Relaxed structures from a DFT study of these cases:
- a Ge dangling bond (backed by three Ge) with N in place of the Ge near the interface of Al2O3 on Ge(001)
- a Ge dangling bond (backed by three Ge) near the interface of Al2O3 on Ge(001)

They can include metastable forms and reference structures, such as a clean host or a free molecule. Learned potentials proposed many of the starting structures, and made any amorphous part.

A periodic cell (Al52Ge95H3NO90, charge +1, net moment 1 μB), relaxed in r2SCAN:
241
Lattice="11.3521 0 0 0 11.3521 0 0.9681 0.4424 29.8057" pbc="T T T"
O 8.525 8.762 0.094
Ge 5.018 10.581 0.43
Ge 2.066 1.964 0.538
Ge 4.396 4.238 0.481
Ge 7.485 1.435 0.683
Ge 10.6 4.89 0.738
Ge 1.08 6.554 0.809
Ge 7.466 7.46 0.832
Ge 9.88 9.722 0.875
Ge 3.368 0.337 1.912
Ge 5.988 2.957 1.925
Ge 0.313 3.059 1.938
Ge 3.088 5.763 1.96
Ge 5.843 8.82 1.992
Ge 8.861 5.877 2.112
Ge 0.257 8.495 2.075
Ge 8.788 0.09 2.196
Ge 1.769 10.145 3.228
Ge 4.477 7.279 3.341
Ge 10.295 1.581 3.398
Ge 7.352 4.434 3.378
Ge 4.657 1.621 3.513
Ge 1.775 4.34 3.479
Ge 10.204 7.262 3.629
Ge 7.347 10.038 3.552
Ge 0.381 0.164 4.79
Ge 8.818 3.008 4.802
Ge 5.95 5.885 4.793
Ge 3.099 8.714 4.78
Ge 6.006 0.17 4.943
Ge 3.185 2.98 4.921
Ge 0.333 5.783 4.894
Ge 8.791 8.685 4.986
Ge 1.755 1.553 6.294
Ge 7.444 1.611 6.313
Ge 10.233 4.394 6.272
Ge 4.582 4.463 6.273
Ge 7.361 7.238 6.31
Ge 1.718 7.28 6.263
Ge 4.535 10.086 6.261
Ge 10.274 10.143 6.269
Ge 3.162 0.144 7.716
Ge 8.878 0.196 7.729
Ge 0.312 2.99 7.686
Ge 5.999 3.05 7.713
Ge 8.824 5.829 7.69
Ge 3.158 5.871 7.693
Ge 0.298 8.692 7.699
Ge 5.958 8.691 7.7
Ge 4.582 1.589 9.118
Ge 1.729 4.43 9.101
Ge 7.429 4.456 9.141
Ge 4.561 7.282 9.123
Ge 10.224 7.259 9.122
Ge 1.728 10.097 9.112
Ge 7.405 10.113 9.102
Ge 10.294 1.607 9.158
Ge 3.122 2.983 10.539
Ge 8.846 3.026 10.539
Ge 6.018 5.914 10.543
Ge 11.674 5.853 10.544
Ge 3.122 8.677 10.526
Ge 8.802 8.689 10.547
Ge 0.385 0.191 10.565
Ge 6.027 0.2 10.554
Ge 4.578 4.444 11.845
Ge 4.537 10.112 11.887
Ge 10.26 10.137 11.887
Ge 7.47 1.622 11.986
Ge 10.284 4.401 11.963
Ge 1.716 7.297 11.982
Ge 1.779 1.562 12.093
Ge 7.37 7.337 12.053
Ge 5.989 3.094 13.306
Ge 3.189 5.813 13.283
Ge 8.869 5.842 13.35
Ge 8.971 0.22 13.381
Ge 11.639 8.796 13.359
Ge 11.582 2.923 13.492
Ge 5.897 8.852 13.453
Ge 3.295 11.467 13.508
Ge 1.859 4.312 14.686
Ge 10.159 7.413 14.72
Ge 7.51 4.336 14.761
Ge 4.489 7.256 14.766
Ge 7.284 10.517 14.781
Ge 5.007 1.447 14.863
Ge 1.688 10.162 14.9
Ge 10.144 1.599 15.115
N 6.622 0.775 15.595
Ge 11.755 5.915 15.825
Ge 6.29 6.068 15.98
Ge 3.219 2.701 16.138
Ge 8.456 8.744 16.065
Ge 2.757 8.351 16.19
Ge 7.739 2.284 16.306
Ge 0.603 0.417 16.593
O 7.438 7.306 16.642
O 1.494 7.058 16.848
H 11.013 5.212 16.977
O 1.803 1.862 17.089
O 6.335 3.034 17.269
O 9.124 9.521 17.441
O 3.54 9.169 17.478
O 3.595 3.523 17.661
O 5.825 5.804 17.703
O 8.602 2.084 17.953
O 11.713 10.969 18.093
O 6.457 9.159 18.18
Al 5.227 4.191 18.375
Al 6.579 7.352 18.539
Al 1.812 3.108 18.557
Al 0.974 6.724 18.605
Al 4.765 9.183 18.677
O 1.656 5.038 18.785
Al 6.994 2.283 18.922
O 11.367 2.999 18.926
Al 8.351 9.351 19.026
O 5.741 1.144 19.102
O 1.253 8.293 19.204
O 10.727 6.17 19.32
O 8.118 7.554 19.384
Al 11.681 9.745 19.404
Al 9.818 2.137 19.484
O 5.029 7.66 19.538
O 6.544 3.84 19.658
O 4.347 4.766 19.799
O 10.051 9.128 19.865
O 4.424 10.35 19.949
Al 11.166 4.526 20
O 7.68 10.606 20.073
O 2.467 2.971 20.203
Al 5.994 11.242 20.2
O 8.068 1.84 20.308
Al 2.688 4.882 20.314
Al 9.772 7.394 20.331
O 10.227 0.649 20.534
O 9.719 3.686 20.608
O 1.33 10.668 20.701
Al 5.604 4.387 21.099
O 2.927 6.533 21.059
Al 3.065 10.439 21.099
Al 4.496 7.463 21.235
O 1.027 4.92 21.254
Al 8.502 11.627 21.354
Al 11.581 0.415 21.644
Al 8.374 3.078 21.563
O 5.644 6.096 21.653
O 11.15 7.335 21.718
O 8.756 6.939 21.81
Al 2.69 2.355 21.859
Al 1.375 6.562 21.918
O 3.417 0.623 22.016
O 4.538 3.275 22.034
O 3.48 8.943 22.001
O 6.243 11.52 21.971
O 6.221 8.487 22.096
O 0.929 1.874 22.304
O 7.229 4.172 22.296
Al 7.049 6.954 22.265
O 8.793 1.649 22.548
O 8.47 10.312 22.686
Al 4.887 0.58 23.049
Al 10.017 7.074 23.054
Al 6.735 9.834 23.113
O 11.24 10.863 23.148
O 2.549 3.224 23.477
O 1.718 6.65 23.577
Al 4.272 3.44 23.787
Al 3.832 9.033 23.752
O 7.37 6.41 23.936
O 5.089 10.352 23.85
Al 0.87 2.671 24.035
Al 9.733 10.222 23.975
Al 7.093 4.552 24.072
O 10.37 5.761 24.229
O 9.983 8.428 24.175
O 4.81 1.812 24.299
Al 8.847 1.811 24.263
O 10.275 2.871 24.415
O 4.428 7.574 24.389
O 5.287 4.747 24.502
Al 1.025 10.882 24.544
O 7.357 2.737 24.559
O 2.566 9.987 24.632
Al 12.12 5.894 24.722
O 7.117 9.089 24.837
O 1.296 1.206 25.032
O 9.009 11.552 24.991
O 0.857 4.209 25.179
Al 9.92 4.376 25.386
Al 4.894 6.311 25.43
Al 7.631 7.434 25.364
O 11.2 10.042 25.582
O 8.14 4.691 25.655
Al 10.71 8.23 25.939
Al 5.154 1.456 26.043
O 12.013 6.955 26.137
O 6.558 11.714 26.174
Al 7.286 3.224 26.319
Al 6.405 9.955 26.27
O 3.704 0.557 26.444
O 9.031 7.616 26.408
Al 3.227 10.122 26.356
O 6.332 6.854 26.47
Al 2.102 1.416 26.721
O 2.754 3.068 26.651
O 3.764 5.852 26.714
Al 8.377 11.664 26.729
O 5.634 2.97 26.81
O 8.486 2.131 26.928
Al 0.902 3.815 26.957
O 10.438 4.031 27.045
O 2.746 8.486 26.965
O 4.864 9.586 26.966
O 1.682 10.955 27.226
Al 2.142 6.808 27.266
O 7.899 9.946 27.325
Al 11.251 10.554 27.433
O 11.928 2.139 27.479
Al 3.464 4.317 27.602
O 9.968 11.724 27.575
O 10.7 8.886 27.659
Al 10.129 2.255 27.758
O 1.772 5.06 27.868
Al 8.968 8.65 27.933
Al 6.394 6.813 28.277
Al 3.882 8.605 28.428
O 6.251 5.178 28.882
O 8 7.456 28.912
H 5.538 10.536 28.884
O 2.6 1.353 29.028
O 2.556 7.303 28.973
Al 2.13 11.033 28.992
O 5.249 7.78 29.074
H 10.979 5.045 29.177
O 11.763 10.787 29.302
O 9.622 2.591 29.434
O 3.961 3.765 29.374
O 3.288 9.906 29.458
O 7.319 0.754 29.684

A periodic cell (Al52Ge95H3NO90), relaxed in HSE06:
241
Lattice="11.3521 0 0 0 11.3521 0 0.9681 0.4424 29.8057" pbc="T T T"
O 8.534 8.757 0.089
Ge 4.382 4.245 0.494
Ge 5.011 10.573 0.47
Ge 2.057 1.968 0.554
Ge 7.468 1.44 0.684
Ge 10.605 4.899 0.771
Ge 1.081 6.568 0.818
Ge 7.471 7.47 0.828
Ge 9.879 9.725 0.869
Ge 3.358 0.34 1.93
Ge 5.978 2.96 1.929
Ge 0.32 3.067 1.966
Ge 3.084 5.771 1.97
Ge 5.857 8.821 2.017
Ge 8.853 5.887 2.123
Ge 0.249 8.504 2.081
Ge 8.79 0.1 2.187
Ge 1.762 10.149 3.246
Ge 10.293 1.583 3.414
Ge 7.344 4.436 3.388
Ge 4.479 7.282 3.359
Ge 4.654 1.627 3.529
Ge 1.778 4.35 3.5
Ge 10.202 7.267 3.641
Ge 7.359 10.049 3.566
Ge 0.376 0.167 4.805
Ge 8.81 3.01 4.808
Ge 5.948 5.887 4.806
Ge 3.098 8.718 4.791
Ge 3.186 2.986 4.935
Ge 0.331 5.791 4.904
Ge 6.007 0.175 4.951
Ge 8.793 8.692 4.997
Ge 1.753 1.557 6.309
Ge 7.44 1.617 6.331
Ge 10.228 4.397 6.28
Ge 4.58 4.467 6.294
Ge 7.359 7.244 6.323
Ge 1.716 7.287 6.281
Ge 4.536 10.091 6.273
Ge 10.273 10.147 6.289
Ge 3.162 0.147 7.726
Ge 8.876 0.201 7.74
Ge 0.306 2.995 7.693
Ge 5.994 3.053 7.73
Ge 8.821 5.83 7.696
Ge 3.155 5.875 7.706
Ge 0.295 8.694 7.715
Ge 5.956 8.696 7.71
Ge 4.575 1.592 9.14
Ge 1.721 4.433 9.116
Ge 4.558 7.286 9.139
Ge 10.219 7.255 9.137
Ge 1.726 10.102 9.129
Ge 7.404 10.118 9.119
Ge 10.292 1.612 9.173
Ge 7.427 4.462 9.157
Ge 8.844 3.03 10.547
Ge 3.118 8.68 10.535
Ge 0.383 0.196 10.574
Ge 6.03 0.209 10.568
Ge 3.101 2.979 10.553
Ge 6.015 5.918 10.553
Ge 11.669 5.853 10.562
Ge 8.796 8.682 10.554
Ge 4.565 4.443 11.848
Ge 4.534 10.119 11.898
Ge 10.255 10.134 11.89
Ge 7.472 1.633 12.005
Ge 10.277 4.399 11.985
Ge 1.709 7.304 12
Ge 1.757 1.57 12.126
Ge 7.369 7.336 12.073
Ge 5.988 3.115 13.303
Ge 3.182 5.814 13.285
Ge 8.979 0.218 13.375
Ge 8.857 5.838 13.362
Ge 11.644 8.811 13.369
Ge 11.548 2.912 13.526
Ge 5.892 8.855 13.456
Ge 3.299 11.48 13.51
Ge 1.848 4.311 14.688
Ge 10.15 7.422 14.716
Ge 7.505 4.332 14.792
Ge 4.486 7.252 14.776
Ge 7.282 10.531 14.774
Ge 5.016 1.464 14.855
Ge 1.7 10.176 14.921
Ge 10.103 1.569 15.167
N 6.637 0.8 15.564
Ge 11.759 5.936 15.826
Ge 6.279 6.07 15.976
Ge 3.215 2.7 16.136
Ge 8.442 8.748 16.063
Ge 2.772 8.36 16.18
Ge 7.784 2.288 16.28
Ge 0.596 0.409 16.576
O 7.414 7.323 16.641
O 1.505 7.071 16.84
H 11.021 5.251 16.996
O 1.801 1.864 17.079
O 6.355 3.028 17.276
O 9.117 9.511 17.441
O 3.565 9.154 17.477
O 3.599 3.512 17.661
O 5.835 5.798 17.705
O 8.621 2.111 17.96
O 11.721 10.953 18.079
O 6.47 9.164 18.205
Al 5.245 4.178 18.367
Al 1.82 3.102 18.547
Al 6.591 7.35 18.525
Al 0.974 6.719 18.588
Al 4.776 9.178 18.679
O 1.661 5.037 18.774
Al 7.006 2.275 18.902
O 11.376 2.999 18.925
Al 8.356 9.342 19.024
O 5.768 1.12 19.094
O 1.245 8.279 19.204
O 10.731 6.162 19.315
O 8.127 7.545 19.381
Al 11.686 9.739 19.384
Al 9.818 2.143 19.472
O 5.041 7.655 19.536
O 6.545 3.82 19.666
O 4.355 4.759 19.791
O 10.06 9.119 19.859
Al 11.172 4.52 19.986
O 4.435 10.343 19.951
O 7.701 10.597 20.081
O 2.472 2.97 20.199
Al 6.015 11.226 20.194
O 8.074 1.828 20.302
Al 2.693 4.878 20.296
Al 9.778 7.388 20.323
O 10.242 0.657 20.533
O 9.719 3.684 20.594
O 1.34 10.659 20.695
Al 5.604 4.383 21.091
O 2.929 6.525 21.052
Al 3.075 10.431 21.094
O 1.034 4.911 21.238
Al 4.498 7.452 21.223
Al 8.526 11.63 21.342
Al 8.37 3.076 21.543
Al 11.598 0.411 21.635
O 5.644 6.092 21.65
O 11.148 7.318 21.712
O 8.758 6.941 21.809
Al 2.701 2.354 21.852
Al 1.373 6.548 21.902
O 3.423 0.618 22.008
O 4.54 3.273 22.03
O 3.489 8.936 22
O 6.24 11.496 21.969
O 6.227 8.479 22.1
O 0.947 1.865 22.303
O 7.234 4.176 22.284
Al 7.051 6.948 22.26
O 8.797 1.654 22.535
O 8.478 10.315 22.678
Al 4.887 0.566 23.041
Al 10.019 7.07 23.047
Al 6.741 9.835 23.096
O 11.257 10.861 23.143
O 2.56 3.215 23.475
O 1.706 6.635 23.56
Al 4.283 3.428 23.779
Al 3.842 9.025 23.752
O 5.094 10.344 23.847
O 7.369 6.405 23.931
Al 0.881 2.665 24.028
Al 9.747 10.221 23.955
Al 7.093 4.55 24.057
Al 8.858 1.811 24.249
O 10.369 5.76 24.225
O 9.994 8.429 24.163
O 4.815 1.799 24.287
O 10.287 2.868 24.397
O 4.417 7.565 24.401
O 7.363 2.734 24.526
O 5.287 4.739 24.5
Al 1.034 10.882 24.545
O 2.577 9.99 24.629
Al 12.114 5.895 24.715
O 7.115 9.082 24.826
O 1.303 1.207 25.03
O 9.025 11.548 24.967
O 0.858 4.208 25.169
Al 9.922 4.365 25.368
Al 4.887 6.3 25.436
Al 7.619 7.43 25.358
O 8.143 4.677 25.632
O 11.209 10.039 25.573
Al 10.702 8.232 25.925
Al 5.165 1.443 26.031
O 12.013 6.966 26.122
O 6.569 11.703 26.146
Al 7.297 3.204 26.282
Al 6.403 9.95 26.254
O 3.702 0.569 26.445
O 9.024 7.614 26.394
Al 3.23 10.131 26.354
O 6.329 6.845 26.468
Al 2.097 1.424 26.722
O 2.74 3.08 26.678
O 3.753 5.852 26.723
Al 8.387 11.65 26.695
O 5.665 2.94 26.791
O 8.507 2.116 26.869
Al 0.888 3.817 26.947
O 4.862 9.595 26.948
O 10.43 4.028 27.027
O 2.742 8.495 26.964
O 1.68 10.965 27.218
Al 2.13 6.824 27.265
O 7.899 9.944 27.303
Al 11.25 10.549 27.424
O 11.916 2.142 27.466
Al 3.416 4.342 27.631
O 10.687 8.885 27.639
O 9.966 11.716 27.559
Al 10.12 2.249 27.742
O 1.739 5.08 27.857
Al 8.959 8.648 27.918
Al 6.384 6.816 28.279
Al 3.869 8.61 28.424
O 6.238 5.194 28.904
O 7.989 7.47 28.911
H 5.535 10.508 28.93
O 2.541 7.31 28.973
Al 2.121 11.041 28.986
O 2.567 1.362 29.051
O 5.236 7.787 29.055
H 10.99 5.04 29.209
O 11.758 10.77 29.287
O 9.577 2.583 29.4
O 3.938 3.779 29.386
O 3.28 9.917 29.44
O 7.293 0.755 29.722

A periodic cell (Al52Ge95H3NO90, charge +1, net moment 1 μB), relaxed in HSE06:
241
Lattice="11.3521 0 0 0 11.3521 0 0.9681 0.4424 29.8057" pbc="T T T"
O 8.536 8.755 0.095
Ge 2.062 1.965 0.546
Ge 4.387 4.24 0.489
Ge 5.015 10.57 0.459
Ge 7.471 1.436 0.68
Ge 10.608 4.894 0.762
Ge 1.084 6.564 0.816
Ge 7.475 7.465 0.829
Ge 9.881 9.723 0.869
Ge 3.364 0.337 1.921
Ge 5.983 2.957 1.923
Ge 0.326 3.064 1.956
Ge 3.09 5.768 1.963
Ge 5.859 8.819 2.009
Ge 8.861 5.882 2.119
Ge 0.255 8.502 2.076
Ge 8.793 0.098 2.185
Ge 1.771 10.146 3.234
Ge 4.485 7.278 3.349
Ge 10.302 1.581 3.402
Ge 7.352 4.431 3.379
Ge 4.659 1.623 3.52
Ge 1.784 4.347 3.491
Ge 10.209 7.264 3.635
Ge 7.362 10.045 3.559
Ge 0.385 0.165 4.792
Ge 8.823 3.008 4.796
Ge 5.957 5.884 4.793
Ge 3.106 8.716 4.78
Ge 6.014 0.173 4.942
Ge 3.193 2.983 4.925
Ge 0.34 5.788 4.895
Ge 8.8 8.69 4.989
Ge 1.761 1.554 6.296
Ge 7.455 1.612 6.314
Ge 10.238 4.395 6.271
Ge 4.593 4.464 6.278
Ge 7.368 7.24 6.311
Ge 1.728 7.283 6.267
Ge 4.543 10.087 6.261
Ge 10.284 10.145 6.275
Ge 3.171 0.145 7.714
Ge 8.886 0.195 7.73
Ge 0.317 2.992 7.681
Ge 6.015 3.051 7.709
Ge 8.832 5.832 7.688
Ge 3.169 5.874 7.69
Ge 0.307 8.693 7.698
Ge 5.965 8.692 7.698
Ge 4.601 1.587 9.111
Ge 1.739 4.43 9.096
Ge 7.44 4.459 9.143
Ge 4.57 7.283 9.126
Ge 10.235 7.26 9.123
Ge 1.736 10.097 9.114
Ge 7.415 10.107 9.106
Ge 10.302 1.608 9.159
Ge 6.038 0.197 10.55
Ge 3.142 2.983 10.521
Ge 8.854 3.026 10.537
Ge 6.031 5.918 10.542
Ge 11.686 5.854 10.537
Ge 3.128 8.676 10.525
Ge 0.393 0.193 10.562
Ge 8.812 8.684 10.553
Ge 4.585 4.45 11.838
Ge 4.552 10.104 11.888
Ge 10.266 10.143 11.893
Ge 7.477 1.621 11.985
Ge 10.303 4.396 11.955
Ge 1.721 7.297 11.984
Ge 1.811 1.559 12.07
Ge 7.383 7.328 12.068
Ge 5.979 3.08 13.292
Ge 3.201 5.818 13.281
Ge 8.975 0.232 13.391
Ge 8.892 5.827 13.359
Ge 11.639 8.793 13.359
Ge 11.628 2.925 13.456
Ge 5.915 8.855 13.458
Ge 3.297 11.459 13.498
Ge 1.872 4.317 14.683
Ge 10.161 7.416 14.731
Ge 7.5 4.318 14.752
Ge 4.507 7.254 14.765
Ge 7.289 10.528 14.795
Ge 4.983 1.448 14.852
Ge 1.697 10.149 14.897
Ge 10.216 1.619 15.075
N 6.6 0.784 15.59
Ge 11.769 5.922 15.831
Ge 6.3 6.062 16.002
Ge 3.213 2.709 16.148
Ge 8.45 8.742 16.078
Ge 2.772 8.341 16.2
Ge 7.628 2.292 16.324
Ge 0.627 0.42 16.598
O 7.437 7.306 16.647
O 1.518 7.052 16.847
H 11.03 5.229 16.994
O 1.805 1.862 17.092
O 6.265 3.042 17.286
O 3.555 9.158 17.481
O 9.119 9.514 17.451
O 3.57 3.533 17.67
O 5.83 5.804 17.718
O 8.549 2.08 17.906
O 11.706 10.973 18.087
O 6.458 9.154 18.194
Al 5.206 4.198 18.392
Al 1.808 3.112 18.565
Al 0.964 6.724 18.604
Al 6.581 7.355 18.554
Al 4.768 9.178 18.687
O 1.64 5.038 18.792
Al 6.975 2.28 18.932
O 11.358 2.999 18.922
Al 8.358 9.346 19.036
O 5.749 1.121 19.103
O 1.236 8.296 19.183
O 10.722 6.171 19.321
O 8.122 7.554 19.391
Al 11.677 9.748 19.399
Al 9.82 2.141 19.5
O 5.03 7.658 19.547
O 6.52 3.829 19.668
O 4.334 4.772 19.812
O 10.053 9.127 19.869
Al 11.166 4.53 19.994
O 4.426 10.343 19.955
O 7.69 10.606 20.077
O 2.458 2.976 20.21
Al 6.001 11.225 20.204
O 8.086 1.847 20.285
Al 2.674 4.884 20.322
Al 9.773 7.395 20.339
O 10.234 0.655 20.542
O 9.717 3.689 20.602
O 1.334 10.663 20.698
Al 5.593 4.39 21.111
O 2.912 6.539 21.056
Al 3.069 10.436 21.105
Al 4.487 7.46 21.24
O 1.02 4.919 21.253
Al 8.504 11.626 21.359
Al 11.591 0.41 21.648
Al 8.368 3.084 21.555
O 5.635 6.099 21.658
O 11.139 7.327 21.718
O 8.751 6.941 21.814
Al 2.694 2.354 21.864
Al 1.363 6.557 21.92
O 3.424 0.622 22.01
O 4.531 3.275 22.038
O 3.482 8.941 22.007
O 6.248 11.519 21.967
O 6.224 8.485 22.1
O 0.94 1.866 22.307
O 7.223 4.181 22.284
Al 7.044 6.952 22.27
O 8.778 1.656 22.536
O 8.473 10.313 22.686
Al 4.892 0.575 23.043
Al 10.01 7.071 23.057
Al 6.741 9.827 23.116
O 11.253 10.86 23.149
O 2.552 3.218 23.481
O 1.702 6.641 23.573
Al 4.274 3.43 23.791
Al 3.839 9.032 23.759
O 5.095 10.349 23.84
O 7.366 6.408 23.937
Al 0.873 2.667 24.036
Al 9.745 10.22 23.968
Al 7.087 4.553 24.065
O 10.365 5.76 24.229
O 9.985 8.428 24.171
O 4.81 1.802 24.293
Al 8.849 1.813 24.256
O 10.278 2.869 24.394
O 4.42 7.568 24.393
O 7.356 2.74 24.529
O 5.282 4.743 24.502
O 2.575 9.994 24.634
Al 1.031 10.883 24.553
Al 12.109 5.895 24.725
O 7.11 9.081 24.835
O 1.298 1.208 25.033
O 9.017 11.549 24.97
O 0.85 4.208 25.174
Al 9.917 4.365 25.374
Al 4.884 6.306 25.438
Al 7.619 7.428 25.367
O 8.139 4.68 25.637
O 11.2 10.04 25.576
Al 10.699 8.231 25.934
Al 5.16 1.444 26.038
O 12.008 6.965 26.13
O 6.565 11.704 26.153
Al 7.292 3.208 26.289
Al 6.402 9.951 26.266
O 3.7 0.568 26.449
O 9.022 7.614 26.402
Al 3.226 10.131 26.361
O 6.324 6.848 26.472
Al 2.096 1.424 26.726
O 2.74 3.08 26.673
O 3.749 5.854 26.721
Al 8.384 11.653 26.701
O 5.658 2.945 26.796
O 8.505 2.12 26.867
Al 0.887 3.817 26.951
O 10.428 4.028 27.032
O 2.742 8.495 26.966
O 4.86 9.594 26.954
O 1.675 10.964 27.218
Al 2.129 6.823 27.267
O 7.898 9.946 27.311
Al 11.246 10.553 27.429
O 11.916 2.143 27.469
Al 3.42 4.34 27.626
O 10.685 8.888 27.645
O 9.963 11.72 27.562
Al 10.119 2.251 27.743
O 1.742 5.077 27.862
Al 8.959 8.65 27.924
Al 6.383 6.817 28.282
Al 3.869 8.609 28.427
O 6.242 5.193 28.902
O 7.99 7.469 28.915
H 5.534 10.507 28.92
O 2.571 1.36 29.045
O 2.543 7.309 28.974
Al 2.12 11.04 28.985
O 5.236 7.786 29.063
H 10.988 5.037 29.201
O 11.758 10.774 29.29
O 9.579 2.586 29.402
O 3.943 3.776 29.384
O 3.279 9.917 29.444
O 7.297 0.752 29.715
